Relaxed point defects in ZnGeTeO6 (P312)

Each is one defect in a periodic cell, named by the atoms that it adds and removes. Nearby atoms may have rearranged, and its site needn't be the most stable one. Unless it was free, the lattice is the bulk crystal's, which may come from another functional.

One O vacancy (Ge8O47Te8Zn8), relaxed in r2SCAN:
71
Lattice="-9.9618 0 0 4.9809 -8.6272 0 -22.414 4.3136 9.0324" pbc="T T T"
Zn -2.427 -4.281 0
Zn -9.93 -0.004 0.018
Zn -4.998 -0.004 0.016
O -3.212 -2.773 1.131
O -0.824 -7.047 1.206
O -8.322 -5.796 1.211
O -0.658 -4.326 1.213
O -8.311 -2.773 1.192
O -10.809 -1.492 1.208
O -5.877 -1.445 1.18
O -3.149 0.014 1.183
O -5.759 -6.987 1.28
O -3.395 -5.87 1.319
O -8.145 -0.016 1.251
Te -4.983 -3.024 2.038
Te -7.425 -7.17 2.234
Te -9.928 -2.85 2.248
Ge -12.454 -1.453 2.215
Te -2.401 -7.217 2.277
Ge -9.913 -5.726 2.272
Ge -7.395 -1.458 2.258
Ge -4.844 -5.881 2.553
O -14.05 -1.653 3.164
O -9.035 -7.062 3.275
O -11.484 -5.856 3.315
O -6.53 -5.783 3.293
O -9.225 -4.308 3.306
O -6.577 -2.761 3.275
O -11.538 -2.737 3.287
O -9.004 -1.537 3.295
O -16.646 -0.033 3.321
O -11.73 -0.014 3.282
O -14.161 -4.4 3.383
O -8.976 1.428 3.426
Zn -14.911 -0.142 4.433
Zn -12.447 -4.289 4.499
Zn -17.424 -4.184 4.492
Zn -9.957 -0.096 4.534
O -18.391 -5.807 5.692
O -15.7 -4.326 5.743
O -10.721 -4.315 5.734
O -13.378 -2.745 5.727
O -20.866 -1.528 5.74
O -13.214 -0.023 5.681
O -20.825 1.551 5.708
O -13.398 -5.851 5.769
O -18.347 -2.731 5.771
O -15.899 -1.527 5.77
O -18.17 -0.032 5.776
O -15.86 1.543 5.758
Ge -22.474 -1.436 6.746
Te -22.47 1.469 6.695
Te -19.967 -2.872 6.797
Te -14.989 -2.876 6.785
Ge -17.474 -1.428 6.833
Te -17.465 1.437 6.801
Ge -24.953 2.883 6.761
Ge -19.96 2.875 6.781
O -24.241 -4.327 7.82
O -19.247 -4.331 7.812
O -21.592 -2.74 7.818
O -24.04 -1.518 7.818
O -21.802 -0.003 7.761
O -19.104 1.532 7.838
O -24.048 1.569 7.777
O -26.524 2.795 7.829
O -21.546 2.767 7.792
O -16.597 -2.761 7.853
O -19.079 -1.519 7.861
O -26.76 -0.014 7.903
Zn -20.16 0.024 8.884
